Relaxed structures from a DFT study of Mo (Im-3m); in tension along [110]

They can include metastable forms, forms that only their symmetry keeps from distorting, and reference structures, such as a clean host or a free molecule. Many lattices were held, and may come from another functional.

The crystal (Mo), relaxed in r2SCAN with its tensile strain held at 1% and its other strains free:
{"group": "Fmmm", "cell": {"a": 3.146, "b": 4.436, "c": 4.501}, "sites": [["Mo", "4a", 0, 0, 0]]}

The crystal (Mo), relaxed in r2SCAN with its tensile strain held at 2.5% and its other strains free:
{"group": "Fmmm", "cell": {"a": 3.139, "b": 4.408, "c": 4.568}, "sites": [["Mo", "4a", 0, 0, 0]]}

The crystal (Mo), relaxed in r2SCAN with its tensile strain held at 5% and its other strains free:
{"group": "Fmmm", "cell": {"a": 3.128, "b": 4.365, "c": 4.68}, "sites": [["Mo", "4a", 0, 0, 0]]}

The crystal (Mo), relaxed in r2SCAN with its tensile strain held at 7.5% and its other strains free:
{"group": "Fmmm", "cell": {"a": 3.119, "b": 4.328, "c": 4.791}, "sites": [["Mo", "4a", 0, 0, 0]]}

The crystal (Mo), relaxed in r2SCAN with its tensile strain held at 10% and its other strains free:
{"group": "Fmmm", "cell": {"a": 3.11, "b": 4.291, "c": 4.902}, "sites": [["Mo", "4a", 0, 0, 0]]}

The crystal (Mo), relaxed in r2SCAN with its tensile strain held at 12.5% and its other strains free:
{"group": "Fmmm", "cell": {"a": 3.098, "b": 4.261, "c": 5.014}, "sites": [["Mo", "4a", 0, 0, 0]]}

The crystal (Mo), relaxed in r2SCAN with its tensile strain held at 15% and its other strains free:
{"group": "Fmmm", "cell": {"a": 3.084, "b": 4.242, "c": 5.125}, "sites": [["Mo", "4a", 0, 0, 0]]}

The crystal (Mo), relaxed in r2SCAN with its tensile strain held at 17.5% and its other strains free:
{"group": "Fmmm", "cell": {"a": 3.073, "b": 4.226, "c": 5.237}, "sites": [["Mo", "4a", 0, 0, 0]]}

The crystal (Mo), relaxed in r2SCAN with its tensile strain held at 20% and its other strains free:
{"group": "Fmmm", "cell": {"a": 3.066, "b": 4.207, "c": 5.348}, "sites": [["Mo", "4a", 0, 0, 0]]}

The crystal (Mo), relaxed in r2SCAN with its tensile strain held at 22.5% and its other strains free:
{"group": "Fmmm", "cell": {"a": 3.057, "b": 4.193, "c": 5.46}, "sites": [["Mo", "4a", 0, 0, 0]]}

The crystal (Mo), relaxed in r2SCAN with its tensile strain held at 25% and its other strains free:
{"group": "Fmmm", "cell": {"a": 3.05, "b": 4.176, "c": 5.571}, "sites": [["Mo", "4a", 0, 0, 0]]}

The crystal (Mo), relaxed in r2SCAN with its tensile strain held at 27.5% and its other strains free:
{"group": "Fmmm", "cell": {"a": 3.043, "b": 4.165, "c": 5.682}, "sites": [["Mo", "4a", 0, 0, 0]]}

The crystal (Mo), relaxed in r2SCAN with its tensile strain held at 32.5% and its other strains free:
{"group": "Fmmm", "cell": {"a": 3.023, "b": 4.151, "c": 5.905}, "sites": [["Mo", "4a", 0, 0, 0]]}

The crystal (Mo), relaxed in r2SCAN with its tensile strain held at 35% and its other strains free:
{"group": "Fmmm", "cell": {"a": 3.014, "b": 4.145, "c": 6.017}, "sites": [["Mo", "4a", 0, 0, 0]]}

The crystal (Mo), relaxed in r2SCAN with its tensile strain held at 37.5% and its other strains free:
{"group": "Fmmm", "cell": {"a": 3.005, "b": 4.139, "c": 6.128}, "sites": [["Mo", "4a", 0, 0, 0]]}

The crystal (Mo), relaxed in r2SCAN with its tensile strain held at 30% and its other strains free:
{"group": "Fmmm", "cell": {"a": 3.033, "b": 4.157, "c": 5.794}, "sites": [["Mo", "4a", 0, 0, 0]]}

The crystal (Mo), relaxed in PBEsol with its tensile strain held at 1% and its other strains free:
{"group": "Fmmm", "cell": {"a": 3.125, "b": 4.408, "c": 4.471}, "sites": [["Mo", "4a", 0, 0, 0]]}

The crystal (Mo), relaxed in PBEsol with its tensile strain held at 2.5% and its other strains free:
{"group": "Fmmm", "cell": {"a": 3.117, "b": 4.381, "c": 4.538}, "sites": [["Mo", "4a", 0, 0, 0]]}

The crystal (Mo), relaxed in PBEsol with its tensile strain held at 5% and its other strains free:
{"group": "Fmmm", "cell": {"a": 3.106, "b": 4.337, "c": 4.648}, "sites": [["Mo", "4a", 0, 0, 0]]}

The crystal (Mo), relaxed in PBEsol with its tensile strain held at 7.5% and its other strains free:
{"group": "Fmmm", "cell": {"a": 3.096, "b": 4.299, "c": 4.759}, "sites": [["Mo", "4a", 0, 0, 0]]}

The crystal (Mo), relaxed in PBEsol with its tensile strain held at 10% and its other strains free:
{"group": "Fmmm", "cell": {"a": 3.086, "b": 4.265, "c": 4.87}, "sites": [["Mo", "4a", 0, 0, 0]]}

The crystal (Mo), relaxed in PBEsol with its tensile strain held at 12.5% and its other strains free:
{"group": "Fmmm", "cell": {"a": 3.068, "b": 4.243, "c": 4.98}, "sites": [["Mo", "4a", 0, 0, 0]]}

The crystal (Mo), relaxed in PBEsol with its tensile strain held at 15% and its other strains free:
{"group": "Fmmm", "cell": {"a": 3.057, "b": 4.221, "c": 5.091}, "sites": [["Mo", "4a", 0, 0, 0]]}

The crystal (Mo), relaxed in PBEsol with its tensile strain held at 17.5% and its other strains free:
{"group": "Fmmm", "cell": {"a": 3.048, "b": 4.203, "c": 5.202}, "sites": [["Mo", "4a", 0, 0, 0]]}

The crystal (Mo), relaxed in PBEsol with its tensile strain held at 20% and its other strains free:
{"group": "Fmmm", "cell": {"a": 3.039, "b": 4.184, "c": 5.312}, "sites": [["Mo", "4a", 0, 0, 0]]}

The crystal (Mo), relaxed in PBEsol with its tensile strain held at 22.5% and its other strains free:
{"group": "Fmmm", "cell": {"a": 3.031, "b": 4.168, "c": 5.423}, "sites": [["Mo", "4a", 0, 0, 0]]}

The crystal (Mo), relaxed in PBEsol with its tensile strain held at 25% and its other strains free:
{"group": "Fmmm", "cell": {"a": 3.022, "b": 4.158, "c": 5.534}, "sites": [["Mo", "4a", 0, 0, 0]]}

The crystal (Mo), relaxed in PBEsol with its tensile strain held at 27.5% and its other strains free:
{"group": "Fmmm", "cell": {"a": 3.01, "b": 4.152, "c": 5.645}, "sites": [["Mo", "4a", 0, 0, 0]]}

The crystal (Mo), relaxed in PBEsol with its tensile strain held at 30% and its other strains free:
{"group": "Fmmm", "cell": {"a": 2.999, "b": 4.147, "c": 5.755}, "sites": [["Mo", "4a", 0, 0, 0]]}

The crystal (Mo), relaxed in PBEsol with its tensile strain held at 35% and its other strains free:
{"group": "Fmmm", "cell": {"a": 2.981, "b": 4.136, "c": 5.977}, "sites": [["Mo", "4a", 0, 0, 0]]}

The crystal (Mo), relaxed in PBEsol with its tensile strain held at 37.5% and its other strains free:
{"group": "Fmmm", "cell": {"a": 2.971, "b": 4.132, "c": 6.087}, "sites": [["Mo", "4a", 0, 0, 0]]}

The crystal (Mo), relaxed in PBEsol with its tensile strain held at 32.5% and its other strains free:
{"group": "Fmmm", "cell": {"a": 2.99, "b": 4.14, "c": 5.866}, "sites": [["Mo", "4a", 0, 0, 0]]}

The crystal (Mo), relaxed in RPBE with its tensile strain held at 1% and its other strains free:
{"group": "Fmmm", "cell": {"a": 3.17, "b": 4.471, "c": 4.536}, "sites": [["Mo", "4a", 0, 0, 0]]}

The crystal (Mo), relaxed in RPBE with its tensile strain held at 2.5% and its other strains free:
{"group": "Fmmm", "cell": {"a": 3.162, "b": 4.444, "c": 4.603}, "sites": [["Mo", "4a", 0, 0, 0]]}

The crystal (Mo), relaxed in RPBE with its tensile strain held at 5% and its other strains free:
{"group": "Fmmm", "cell": {"a": 3.152, "b": 4.401, "c": 4.715}, "sites": [["Mo", "4a", 0, 0, 0]]}

The crystal (Mo), relaxed in RPBE with its tensile strain held at 7.5% and its other strains free:
{"group": "Fmmm", "cell": {"a": 3.141, "b": 4.363, "c": 4.828}, "sites": [["Mo", "4a", 0, 0, 0]]}

The crystal (Mo), relaxed in RPBE with its tensile strain held at 10% and its other strains free:
{"group": "Fmmm", "cell": {"a": 3.13, "b": 4.331, "c": 4.94}, "sites": [["Mo", "4a", 0, 0, 0]]}

The crystal (Mo), relaxed in RPBE with its tensile strain held at 12.5% and its other strains free:
{"group": "Fmmm", "cell": {"a": 3.115, "b": 4.305, "c": 5.052}, "sites": [["Mo", "4a", 0, 0, 0]]}

The crystal (Mo), relaxed in RPBE with its tensile strain held at 15% and its other strains free:
{"group": "Fmmm", "cell": {"a": 3.104, "b": 4.284, "c": 5.165}, "sites": [["Mo", "4a", 0, 0, 0]]}

The crystal (Mo), relaxed in RPBE with its tensile strain held at 17.5% and its other strains free:
{"group": "Fmmm", "cell": {"a": 3.093, "b": 4.268, "c": 5.277}, "sites": [["Mo", "4a", 0, 0, 0]]}

The crystal (Mo), relaxed in RPBE with its tensile strain held at 20% and its other strains free:
{"group": "Fmmm", "cell": {"a": 3.085, "b": 4.249, "c": 5.389}, "sites": [["Mo", "4a", 0, 0, 0]]}

The crystal (Mo), relaxed in RPBE with its tensile strain held at 22.5% and its other strains free:
{"group": "Fmmm", "cell": {"a": 3.077, "b": 4.234, "c": 5.501}, "sites": [["Mo", "4a", 0, 0, 0]]}

The crystal (Mo), relaxed in RPBE with its tensile strain held at 25% and its other strains free:
{"group": "Fmmm", "cell": {"a": 3.068, "b": 4.224, "c": 5.614}, "sites": [["Mo", "4a", 0, 0, 0]]}

The crystal (Mo), relaxed in RPBE with its tensile strain held at 27.5% and its other strains free:
{"group": "Fmmm", "cell": {"a": 3.057, "b": 4.217, "c": 5.726}, "sites": [["Mo", "4a", 0, 0, 0]]}

The crystal (Mo), relaxed in RPBE with its tensile strain held at 32.5% and its other strains free:
{"group": "Fmmm", "cell": {"a": 3.036, "b": 4.206, "c": 5.95}, "sites": [["Mo", "4a", 0, 0, 0]]}

The crystal (Mo), relaxed in RPBE with its tensile strain held at 35% and its other strains free:
{"group": "Fmmm", "cell": {"a": 3.028, "b": 4.201, "c": 6.063}, "sites": [["Mo", "4a", 0, 0, 0]]}

The crystal (Mo), relaxed in RPBE with its tensile strain held at 37.5% and its other strains free:
{"group": "Fmmm", "cell": {"a": 3.019, "b": 4.198, "c": 6.175}, "sites": [["Mo", "4a", 0, 0, 0]]}

The crystal (Mo), relaxed in RPBE with its tensile strain held at 30% and its other strains free:
{"group": "Fmmm", "cell": {"a": 3.047, "b": 4.21, "c": 5.838}, "sites": [["Mo", "4a", 0, 0, 0]]}
